Relaxed point defects in BeSiN2 (Pmc21)

Each is one defect in a periodic cell, named by the atoms that it adds and removes. Nearby atoms may have rearranged, and its site needn't be the most stable one. Unless it was free, the lattice is the bulk crystal's, which may come from another functional.

One interstitial H atom (Be6HN12Si6, net moment 1 μB), relaxed in r2SCAN with the lattice free:
25
Lattice="0.0003 4.9827 -0.0005 2.8799 -0.0003 4.6997 5.7603 0.0008 -4.7" pbc="T T T"
Be 5.767 1.648 -4.677
N 5.734 1.638 -2.921
N 4.32 4.163 -2.907
Si 4.318 0.831 -2.325
Si 7.206 0.885 -2.317
Be 2.883 3.313 -2.327
Be 5.76 3.321 -2.337
H 7.208 2.558 -1.715
N 1.445 0.808 -0.579
N 4.327 0.799 -0.573
N 7.202 0.782 -0.555
N 2.884 3.325 -0.542
N 5.756 3.319 -0.52
Be 5.759 1.646 0.034
Be 2.889 1.657 0.008
Si 1.452 4.15 0.025
Si 4.318 4.137 0.03
Si 7.205 4.128 0.043
N 2.915 1.642 1.773
N 5.765 1.648 1.812
N 1.448 4.215 1.768
N 4.328 4.17 1.783
Si 4.33 0.835 2.371
Be 2.892 3.325 2.36
N 2.895 3.325 4.177
